Relaxed crystal structures

RbGeBr3 (P212121), relaxed in r2SCAN+rVV10:
{"group": "P2_12_12_1", "cell": {"a": 8.989, "b": 4.537, "c": 15.932}, "sites": [["Rb", "4a", 0.4087, 0.2366, 0.4132], ["Ge", "4a", 0.1454, 0.337, 0.1806], ["Br", "4a", 0.176, 0.2894, 0.748], ["Br", "4a", 0.2951, 0.2699, 0.0465], ["Br", "4a", 0.0258, 0.228, 0.3813]]}

CsGeBr3 (P212121), relaxed in r2SCAN+rVV10:
{"group": "P2_12_12_1", "cell": {"a": 9.337, "b": 4.565, "c": 16.447}, "sites": [["Cs", "4a", 0.4082, 0.2341, 0.4128], ["Ge", "4a", 0.1444, 0.3383, 0.1802], ["Br", "4a", 0.183, 0.2899, 0.7441], ["Br", "4a", 0.2877, 0.2687, 0.05], ["Br", "4a", 0.0243, 0.2222, 0.378]]}

KGeBr3 (P213), relaxed in r2SCAN+rVV10:
{"group": "P2_13", "cell": {"a": 8.979}, "sites": [["K", "4a", 0.0696, 0.0696, 0.0696], ["Ge", "4a", 0.3864, 0.3864, 0.3864], ["Br", "12b", 0.2785, 0.5987, 0.5357]]}

LiGeBr3 (R3c), relaxed in r2SCAN+rVV10:
{"group": "R3c", "cell": {"a": 7.001, "c": 19.516}, "sites": [["Li", "6a", 0, 0, 0.305], ["Ge", "6a", 0, 0, -0.0227], ["Br", "18b", 0.0133, 0.3884, 0.0684]]}
